Relaxed structures from a DFT study of Si substituting for Al at the coincidence interface of RuAl(110) with Si-terminated 3C-SiC(111)

They can include metastable forms and reference structures, such as a clean host or a free molecule. Learned potentials proposed many of the starting structures, and made any amorphous part.

A slab (Al77C80Ru78Si81, net moment 11 μB), relaxed in r2SCAN with the first 66 atoms held:
316
Lattice="-8.9482 8.4365 0 -5.9655 -12.6547 0 0 0 33.66" pbc="T T F"
Si -3.815 -3.89 14.043
Si -0.074 -0.059 14.044
Si -10.504 2.497 14.022
Si -5.266 -9.76 14.102
Si -7.515 -7.658 14.121
Si -4.512 -6.818 14.068
Si -9.772 -5.571 14.098
Si -6.78 -4.674 14.054
Si -11.979 -3.455 14.092
Si -9.026 -2.583 14.074
Si -6.049 -1.75 14.074
Si -3.044 -0.958 14.117
Si -11.249 -0.465 14.066
Si -8.294 0.38 14.081
Si -5.274 1.254 14.079
Si -2.323 2.077 14.072
Si -7.533 3.328 14.097
Si -4.564 4.195 14.066
Si -9.776 5.386 14.07
Si -6.815 6.277 14.053
C -4.012 -8.504 14.644
C -8.513 -4.281 14.636
C -10.742 -2.168 14.622
C -6.299 4.602 14.642
C -7.003 -9.369 14.675
C -9.242 -7.257 14.709
C -3.278 -5.556 14.661
C -11.516 -5.171 14.701
C -5.529 -3.414 14.696
C -2.553 -2.675 14.686
C -7.768 -1.312 14.749
C -4.812 -0.457 14.726
C -10.011 0.809 14.672
C -7.011 1.589 14.706
C -4.04 2.533 14.726
C -9.258 3.713 14.658
C -8.579 6.693 14.696
C -6.235 -6.356 14.803
C -13.73 -3.068 14.751
C -1.851 0.372 14.762
Ru -6.372 -0.106 16.366
Ru -6.388 -4.475 16.504
Ru -9.369 -4.341 16.546
Ru -3.488 -0.151 16.487
Ru -0.463 -0.214 16.475
Ru -9.481 -8.559 16.567
Ru -6.478 -8.618 16.611
Ru -12.351 -4.352 16.628
Ru -3.326 -4.41 16.563
Ru -9.439 -0.077 16.608
Al -11.008 1.851 16.601
Al -7.975 -6.51 16.725
Al -10.937 -6.439 16.668
Al -4.968 -2.362 16.663
Al -13.923 -2.303 16.742
Al -2.024 -2.256 16.685
Al -10.909 -2.214 16.676
Al -7.884 -2.237 16.699
Ru -12.575 -0.149 16.739
Al -7.847 1.945 16.654
Al -4.851 2.02 16.721
Ru -6.439 4.141 16.685
Al -7.944 6.161 16.658
Al -7.885 -10.7 16.758
Al -4.991 -6.472 16.762
Ru -9.382 3.953 16.754
Si -5.339 -9.702 6.505
Si -7.564 -7.611 6.519
Si -4.591 -6.765 6.51
Si -9.779 -5.51 6.52
Si -6.808 -4.667 6.521
Si -3.834 -3.812 6.505
Si -9.023 -2.555 6.514
Si -6.063 -1.706 6.511
Si -3.094 -0.865 6.515
Si -11.295 -0.419 6.507
Si -0.131 -0.042 6.514
Si -8.303 0.4 6.506
Si -5.321 1.243 6.515
Si -2.344 2.081 6.515
Si -10.543 2.509 6.501
Si -7.565 3.345 6.508
Si -4.574 4.193 6.519
Si -9.809 5.456 6.513
Si -6.838 6.286 6.514
Si -12.04 -3.395 6.85
C -7.062 -9.308 7.13
C -4.079 -8.464 7.121
C -9.297 -7.198 7.139
C -6.317 -6.359 7.139
C -3.332 -5.513 7.109
C -11.534 -5.098 7.106
C -8.546 -4.247 7.134
C -5.566 -3.402 7.125
C -13.781 -2.98 7.094
C -2.586 -2.558 7.128
C -10.78 -2.133 7.096
C -7.798 -1.291 7.132
C -4.82 -0.448 7.136
C -1.842 0.392 7.14
C -10.038 0.814 7.123
C -7.056 1.657 7.126
C -4.071 2.502 7.135
C -9.296 3.766 7.12
C -6.311 4.609 7.123
C -8.556 6.716 7.133
Si -7.055 -9.307 9.033
Si -4.072 -8.467 9.028
Si -9.287 -7.205 9.039
Si -6.307 -6.364 9.038
Si -3.326 -5.52 9.012
Si -8.535 -4.254 9.041
Si -5.557 -3.409 9.026
Si -2.583 -2.567 9.027
Si -7.787 -1.297 9.032
Si -4.815 -0.454 9.035
Si -1.84 0.384 9.039
Si -10.035 0.813 9.023
Si -7.051 1.653 9.026
Si -4.067 2.498 9.037
Si -9.293 3.757 9.021
Si -6.312 4.599 9.026
Si -8.555 6.704 9.038
Si -11.528 -5.102 9.066
Si -13.776 -2.983 9.06
Si -10.773 -2.138 9.063
C -6.555 -11.005 9.649
C -11.028 -6.79 9.648
C -5.056 -5.104 9.639
C -13.27 -4.681 9.648
C -2.078 -4.262 9.636
C -12.514 -1.73 9.646
C -9.524 -0.883 9.638
C -11.771 1.224 9.634
C -8.784 2.065 9.641
C -5.801 2.912 9.646
C -8.043 5.013 9.647
C -8.781 -8.895 9.661
C -5.801 -8.06 9.658
C -8.041 -5.947 9.662
C -10.274 -3.838 9.66
C -7.288 -2.992 9.652
C -4.313 -2.146 9.654
C -1.337 -1.307 9.659
C -6.545 -0.036 9.657
C -3.565 0.803 9.664
Si -5.049 -5.112 11.534
Si -2.075 -4.269 11.533
Si -9.524 -0.885 11.546
Si -11.764 1.212 11.535
Si -8.776 2.057 11.541
Si -5.797 2.916 11.546
Si -8.044 5.001 11.55
Si -6.544 -11.003 11.556
Si -8.778 -8.89 11.566
Si -5.79 -8.066 11.566
Si -11.029 -6.794 11.555
Si -8.032 -5.955 11.564
Si -13.264 -4.684 11.553
Si -10.27 -3.843 11.575
Si -7.284 -2.996 11.551
Si -4.31 -2.156 11.552
Si -12.502 -1.734 11.561
Si -1.335 -1.32 11.559
Si -6.543 -0.034 11.559
Si -3.561 0.801 11.565
C -3.81 -3.849 12.146
C -11.251 -0.473 12.144
C -10.515 2.471 12.134
C -5.283 -9.77 12.176
C -7.514 -7.635 12.196
C -4.548 -6.798 12.164
C -9.774 -5.544 12.182
C -6.776 -4.695 12.159
C -12.014 -3.436 12.172
C -9.008 -2.576 12.166
C -6.039 -1.73 12.176
C -3.068 -0.897 12.201
C -0.092 -0.046 12.161
C -8.276 0.367 12.167
C -5.286 1.23 12.178
C -2.311 2.06 12.175
C -7.527 3.307 12.17
C -4.55 4.177 12.154
C -9.775 5.423 12.16
C -6.809 6.278 12.155
Ru -6.447 -10.723 18.745
Al -7.957 -8.584 18.705
Ru -12.399 -6.478 18.74
Ru -3.459 -6.505 18.741
Ru -9.441 -6.446 18.728
Al -13.894 -4.377 18.74
Al -7.914 -4.36 18.678
Al -4.936 -4.379 18.679
Ru -9.408 -2.261 18.696
Ru -6.423 -2.258 18.671
Ru -12.411 -2.236 18.727
Ru -3.474 -2.238 18.698
Al -10.872 -0.156 18.744
Al -4.964 -0.154 18.693
Al -1.944 -0.173 18.728
Al -7.914 -0.147 18.704
Ru -3.438 1.927 18.743
Ru -9.437 1.998 18.669
Ru -6.419 1.953 18.696
Al -4.902 4.068 18.746
Ru -9.422 6.148 18.678
Al -5.02 -8.595 18.823
Ru -6.464 -6.478 18.766
Al -10.94 -4.346 18.76
Al -10.988 4.078 18.791
Al -7.886 4.072 18.831
Ru -9.414 -8.594 20.837
Al -10.913 -6.475 20.849
Ru -9.414 -4.36 20.834
Ru -6.44 -4.362 20.812
Ru -3.485 -4.37 20.841
Al -10.905 -2.255 20.827
Al -7.924 -2.253 20.817
Al -4.956 -2.255 20.826
Al -1.971 -2.265 20.822
Ru -3.463 -0.156 20.831
Ru -0.468 -0.163 20.832
Ru -9.411 -0.14 20.825
Ru -6.438 -0.148 20.814
Al -10.908 1.961 20.833
Al -7.937 1.963 20.812
Al -4.939 1.953 20.848
Ru -9.433 4.067 20.849
Al -7.931 6.166 20.834
Al -7.93 -10.716 20.866
Ru -6.47 -8.6 20.866
Al -7.949 -6.472 20.854
Al -4.955 -6.487 20.856
Ru -12.412 -4.372 20.852
Al -13.906 -2.261 20.855
Ru -12.402 -0.148 20.855
Ru -6.416 4.059 20.859
Al -7.944 -8.565 22.941
Al -10.91 -4.365 22.945
Al -7.927 -4.366 22.939
Al -4.963 -4.372 22.946
Ru -12.405 -2.261 22.948
Ru -9.42 -2.257 22.947
Ru -6.441 -2.258 22.948
Al -1.968 -0.182 22.913
Al -10.909 -0.15 22.941
Al -7.927 -0.149 22.936
Al -4.946 -0.15 22.939
Ru -6.439 1.956 22.944
Al -10.921 4.063 22.944
Al -7.928 4.065 22.944
Ru -6.471 -10.701 23.007
Al -4.958 -8.592 22.951
Ru -12.407 -6.478 22.959
Ru -9.427 -6.474 22.966
Ru -6.445 -6.48 22.965
Ru -3.458 -6.48 22.958
Al -13.908 -4.37 22.951
Ru -3.463 -2.265 22.953
Ru -9.419 1.958 22.951
Ru -3.429 1.953 23.001
Al -4.934 4.064 22.956
Ru -9.425 6.17 22.954
Si -7.935 -10.697 25.032
Ru -9.397 -8.632 25.048
Ru -6.471 -8.633 25.044
Ru -12.409 -4.379 25.039
Ru -9.421 -4.37 25.042
Ru -6.443 -4.369 25.042
Ru -3.458 -4.37 25.038
Ru -9.423 -0.153 25.036
Ru -6.436 -0.16 25.037
Ru -12.411 -0.144 25.04
Ru -3.429 -0.111 25.034
Ru -0.509 -0.11 25.038
Ru -9.423 4.067 25.041
Ru -6.438 4.077 25.041
Al -10.904 -6.487 25.061
Al -7.934 -6.486 25.071
Al -4.961 -6.486 25.058
Al -13.851 -2.263 25.056
Al -10.917 -2.262 25.059
Al -7.933 -2.262 25.055
Al -4.943 -2.255 25.052
Al -1.969 -2.255 25.06
Al -10.911 1.959 25.058
Al -7.925 1.957 25.059
Al -4.996 1.957 25.053
Al -7.945 6.185 25.055
Ru -6.507 -10.697 27.071
Al -4.964 -8.602 27.123
Ru -12.409 -6.48 27.142
Ru -3.463 -6.485 27.145
Al -13.91 -4.357 27.118
Al -10.923 -4.363 27.121
Al -7.932 -4.371 27.132
Al -4.948 -4.371 27.12
Ru -9.424 -2.261 27.149
Ru -6.434 -2.258 27.146
Ru -3.472 -2.267 27.148
Al -10.913 -0.151 27.121
Al -7.932 -0.157 27.121
Al -1.968 -0.211 27.149
Al -4.934 -0.14 27.118
Ru -9.42 1.956 27.147
Ru -3.392 1.956 27.071
Al -10.917 4.066 27.126
Al -7.925 4.059 27.121
Al -4.941 4.052 27.124
Ru -9.411 6.169 27.15
Al -7.933 -8.528 27.158
Ru -9.441 -6.472 27.158
Ru -6.428 -6.473 27.156
Ru -12.41 -2.258 27.159
Ru -6.438 1.95 27.158

A slab (Al77C80Ru78Si81, net moment 15.6 μB), relaxed in r2SCAN with the first 66 atoms held:
316
Lattice="-8.9482 8.4365 0 -5.9655 -12.6547 0 0 0 33.66" pbc="T T F"
Si -3.815 -3.89 14.043
Si -0.074 -0.059 14.044
Si -10.504 2.497 14.022
Si -5.266 -9.76 14.102
Si -7.515 -7.658 14.121
Si -4.512 -6.818 14.068
Si -9.772 -5.571 14.098
Si -6.78 -4.674 14.054
Si -11.979 -3.455 14.092
Si -9.026 -2.583 14.074
Si -6.049 -1.75 14.074
Si -3.044 -0.958 14.117
Si -11.249 -0.465 14.066
Si -8.294 0.38 14.081
Si -5.274 1.254 14.079
Si -2.323 2.077 14.072
Si -7.533 3.328 14.097
Si -4.564 4.195 14.066
Si -9.776 5.386 14.07
Si -6.815 6.277 14.053
C -4.012 -8.504 14.644
C -8.513 -4.281 14.636
C -10.742 -2.168 14.622
C -6.299 4.602 14.642
C -7.003 -9.369 14.675
C -9.242 -7.257 14.709
C -3.278 -5.556 14.661
C -11.516 -5.171 14.701
C -5.529 -3.414 14.696
C -2.553 -2.675 14.686
C -7.768 -1.312 14.749
C -4.812 -0.457 14.726
C -10.011 0.809 14.672
C -7.011 1.589 14.706
C -4.04 2.533 14.726
C -9.258 3.713 14.658
C -8.579 6.693 14.696
C -6.235 -6.356 14.803
C -13.73 -3.068 14.751
C -1.851 0.372 14.762
Ru -6.372 -0.106 16.366
Ru -6.388 -4.475 16.504
Ru -9.369 -4.341 16.546
Ru -3.488 -0.151 16.487
Ru -0.463 -0.214 16.475
Ru -9.481 -8.559 16.567
Ru -6.478 -8.618 16.611
Ru -12.351 -4.352 16.628
Ru -3.326 -4.41 16.563
Ru -9.439 -0.077 16.608
Al -11.008 1.851 16.601
Al -7.975 -6.51 16.725
Al -10.937 -6.439 16.668
Al -4.968 -2.362 16.663
Al -13.923 -2.303 16.742
Al -2.024 -2.256 16.685
Al -10.909 -2.214 16.676
Al -7.884 -2.237 16.699
Ru -12.575 -0.149 16.739
Al -7.847 1.945 16.654
Al -4.851 2.02 16.721
Ru -6.439 4.141 16.685
Al -7.944 6.161 16.658
Al -7.885 -10.7 16.758
Al -4.991 -6.472 16.762
Ru -9.382 3.953 16.754
Si -9.297 -7.199 5.059
Si -5.32 -9.727 6.499
Si -4.579 -6.777 6.503
Si -6.813 -4.656 6.514
Si -3.832 -3.813 6.5
Si -12.037 -3.388 6.507
Si -9.053 -2.541 6.512
Si -6.068 -1.704 6.507
Si -3.092 -0.865 6.51
Si -11.287 -0.446 6.508
Si -0.112 -0.024 6.509
Si -8.307 0.397 6.506
Si -5.331 1.236 6.51
Si -2.34 2.072 6.511
Si -10.542 2.504 6.497
Si -7.568 3.339 6.502
Si -9.804 5.461 6.509
Si -6.829 6.31 6.511
Si -7.568 -7.617 6.607
Si -9.801 -5.501 6.608
Si -4.58 4.193 6.606
C -7.063 -9.312 7.117
C -4.078 -8.468 7.119
C -6.321 -6.357 7.119
C -3.333 -5.514 7.104
C -11.535 -5.092 7.121
C -8.548 -4.246 7.125
C -5.567 -3.402 7.12
C -13.772 -2.984 7.117
C -2.585 -2.558 7.123
C -10.785 -2.141 7.128
C -7.799 -1.295 7.128
C -4.82 -0.447 7.132
C -1.84 0.391 7.134
C -10.04 0.813 7.119
C -7.057 1.656 7.127
C -4.07 2.501 7.125
C -9.294 3.767 7.114
C -6.313 4.614 7.111
C -8.553 6.719 7.128
C -9.3 -7.198 7.256
Si -7.049 -9.316 9.041
Si -4.067 -8.475 9.024
Si -6.306 -6.365 9.042
Si -3.323 -5.523 9.009
Si -11.532 -5.09 9.043
Si -8.543 -4.248 9.047
Si -5.559 -3.408 9.023
Si -13.764 -2.984 9.023
Si -2.582 -2.567 9.023
Si -10.779 -2.142 9.032
Si -7.795 -1.296 9.03
Si -4.817 -0.455 9.033
Si -1.834 0.386 9.035
Si -10.035 0.807 9.021
Si -7.053 1.652 9.028
Si -4.067 2.494 9.048
Si -9.292 3.756 9.017
Si -6.313 4.605 9.036
Si -8.55 6.711 9.03
Si -9.293 -7.204 9.13
C -6.55 -11.007 9.646
C -5.057 -5.105 9.632
C -13.268 -4.679 9.642
C -2.078 -4.262 9.631
C -7.289 -2.992 9.648
C -4.313 -2.147 9.649
C -12.513 -1.733 9.645
C -9.527 -0.885 9.641
C -11.771 1.223 9.632
C -8.785 2.065 9.64
C -5.801 2.913 9.645
C -8.044 5.015 9.642
C -8.779 -8.903 9.675
C -5.802 -8.06 9.654
C -11.036 -6.784 9.665
C -8.037 -5.941 9.674
C -10.276 -3.838 9.66
C -1.336 -1.307 9.654
C -6.545 -0.037 9.656
C -3.565 0.802 9.659
Si -5.048 -5.113 11.532
Si -13.262 -4.681 11.544
Si -2.074 -4.269 11.53
Si -9.525 -0.885 11.541
Si -11.763 1.21 11.533
Si -8.777 2.057 11.541
Si -5.798 2.916 11.549
Si -8.044 5.002 11.549
Si -6.542 -11.004 11.551
Si -8.776 -8.896 11.582
Si -5.788 -8.068 11.566
Si -11.035 -6.791 11.566
Si -8.03 -5.951 11.578
Si -10.273 -3.84 11.57
Si -7.286 -2.994 11.55
Si -4.311 -2.156 11.55
Si -12.501 -1.736 11.552
Si -1.333 -1.319 11.556
Si -6.544 -0.034 11.559
Si -3.561 0.799 11.565
C -3.81 -3.85 12.143
C -11.252 -0.474 12.145
C -10.515 2.471 12.133
C -5.282 -9.77 12.175
C -7.513 -7.635 12.198
C -4.548 -6.798 12.162
C -9.774 -5.542 12.185
C -6.773 -4.693 12.161
C -12.014 -3.436 12.173
C -9.008 -2.576 12.166
C -6.039 -1.73 12.174
C -3.068 -0.898 12.198
C -0.091 -0.046 12.159
C -8.276 0.367 12.168
C -5.286 1.23 12.177
C -2.31 2.056 12.178
C -7.528 3.308 12.168
C -4.55 4.177 12.157
C -9.775 5.423 12.157
C -6.813 6.28 12.157
Ru -6.446 -10.723 18.742
Al -7.959 -8.584 18.709
Ru -12.398 -6.48 18.735
Ru -3.459 -6.506 18.74
Ru -9.44 -6.446 18.725
Al -13.894 -4.379 18.743
Al -7.914 -4.36 18.679
Al -4.935 -4.379 18.678
Ru -9.409 -2.262 18.697
Ru -6.423 -2.258 18.671
Ru -12.41 -2.237 18.727
Ru -3.475 -2.239 18.698
Al -10.874 -0.158 18.744
Al -4.963 -0.154 18.698
Al -1.945 -0.174 18.729
Al -7.913 -0.148 18.704
Ru -3.438 1.927 18.738
Ru -9.439 1.999 18.666
Ru -6.42 1.953 18.691
Ru -9.424 6.146 18.675
Al -5.023 -8.596 18.829
Ru -6.461 -6.479 18.764
Al -10.94 -4.348 18.762
Al -10.987 4.078 18.795
Al -7.885 4.071 18.836
Al -4.9 4.067 18.756
Al -7.924 -10.718 20.847
Al -10.912 -6.479 20.845
Al -7.944 -6.468 20.844
Ru -9.415 -4.362 20.835
Ru -6.436 -4.361 20.812
Ru -3.486 -4.371 20.844
Al -13.897 -2.262 20.848
Al -10.908 -2.258 20.831
Al -7.924 -2.255 20.82
Al -4.956 -2.252 20.827
Al -1.974 -2.267 20.822
Ru -3.459 -0.159 20.835
Ru -0.471 -0.168 20.835
Ru -9.415 -0.143 20.823
Ru -6.442 -0.148 20.813
Al -10.911 1.961 20.833
Al -7.943 1.962 20.805
Al -4.945 1.954 20.837
Al -7.936 6.163 20.821
Ru -9.407 -8.59 20.853
Ru -6.477 -8.595 20.878
Al -4.951 -6.488 20.857
Ru -12.412 -4.376 20.853
Ru -12.402 -0.148 20.857
Ru -9.431 4.065 20.858
Ru -6.418 4.059 20.87
Ru -12.427 -6.494 22.941
Ru -9.408 -6.49 22.947
Al -10.91 -4.374 22.938
Al -7.922 -4.367 22.939
Al -10.907 -0.153 22.944
Al -7.935 -0.152 22.935
Al -1.965 -0.158 22.946
Al -4.952 -0.149 22.93
Ru -9.426 1.96 22.946
Ru -6.46 1.967 22.932
Ru -3.442 1.966 22.942
Ru -9.428 6.168 22.944
Ru -6.439 -10.701 22.958
Al -7.956 -8.591 23.015
Al -4.954 -8.591 22.958
Ru -6.442 -6.483 22.957
Ru -3.456 -6.48 22.965
Al -13.906 -4.374 22.955
Al -4.963 -4.372 22.951
Ru -12.402 -2.265 22.959
Ru -9.423 -2.263 22.95
Ru -6.44 -2.256 22.95
Ru -3.464 -2.263 22.952
Al -10.921 4.066 22.952
Al -7.918 4.063 22.984
Al -4.941 4.066 22.985
Al -10.92 -6.433 24.921
Al -4.952 1.908 24.916
Al -7.905 -6.471 25.048
Ru -12.407 -4.372 25.045
Ru -9.42 -4.374 25.043
Ru -3.457 -4.374 25.038
Al -7.932 -2.262 25.046
Ru -9.425 -0.162 25.045
Ru -6.444 -0.152 25.039
Ru -3.46 -0.153 25.043
Ru -12.408 -0.15 25.04
Al -7.959 1.945 25.037
Al -7.96 6.182 25.045
Al -7.908 -10.707 25.051
Ru -6.452 -8.591 25.064
Al -4.957 -6.479 25.074
Ru -6.442 -4.363 25.052
Al -13.899 -2.261 25.063
Al -10.917 -2.26 25.069
Al -4.947 -2.267 25.066
Al -1.968 -2.265 25.054
Ru -0.479 -0.155 25.058
Al -10.908 1.955 25.071
Ru -9.412 4.065 25.054
Ru -6.397 4.064 25.242
Ru -9.475 -8.588 25.252
Ru -12.275 -6.593 27.039
Ru -9.558 -6.607 27.037
Ru -6.316 2.075 27.031
Ru -3.594 2.067 27.04
Al -4.944 -8.582 27.128
Al -13.848 -4.431 27.13
Al -7.983 -4.427 27.125
Al -4.939 -4.364 27.134
Al -10.904 -4.319 27.103
Al -10.922 -0.163 27.132
Al -4.963 -0.207 27.102
Al -7.884 -0.104 27.117
Al -2.02 -0.093 27.13
Al -10.919 4.056 27.12
Ru -6.417 -10.728 27.164
Al -7.816 -8.609 27.23
Ru -6.447 -6.468 27.171
Ru -3.456 -6.482 27.161
Ru -12.427 -2.266 27.163
Ru -6.474 -2.287 27.152
Ru -3.438 -2.26 27.16
Ru -9.39 -2.242 27.152
Ru -9.416 1.945 27.161
Al -8.051 4.086 27.22
Ru -9.452 6.205 27.157
